Relaxed crystal structures

Ca3Mn2O7 (I4/mmm), relaxed in r2SCAN+U:
{"group": "I4/mmm", "cell": {"a": 3.713, "c": 19.225}, "sites": [["Ca", "2a", 0, 0, 0], ["Ca", "4e", 0, 0, 0.1845], ["Mn", "4e", 0, 0, 0.4007], ["O", "2b", 0, 0, 0.5], ["O", "4e", 0, 0, 0.3027], ["O", "8g", 0, 0.5, 0.098]]}

MnO(OH) (P212121), relaxed in r2SCAN+U:
{"group": "P2_12_12_1", "cell": {"a": 4.886, "b": 4.439, "c": 6.103}, "sites": [["Mn", "4a", 0.7682, 0.4835, 0.377], ["O", "4a", 0.107, 0.2323, 0.3735], ["O", "4a", 0.4202, 0.7122, 0.3737], ["H", "4a", 0.2956, 0.5333, 0.3791]]}

Mn3O4F (C2/c), relaxed in r2SCAN+U:
{"group": "C2/c", "cell": {"a": 9.847, "b": 5.24, "c": 7.561, "beta": 114.66}, "sites": [["Mn", "4a", 0, 0, 0], ["Mn", "8f", 0.1271, 0.5426, 0.2016], ["O", "8f", 0.0682, 0.3241, 0.9443], ["O", "8f", 0.1933, 0.8751, 0.1605], ["F", "4e", 0, 0.2347, 0.25]]}
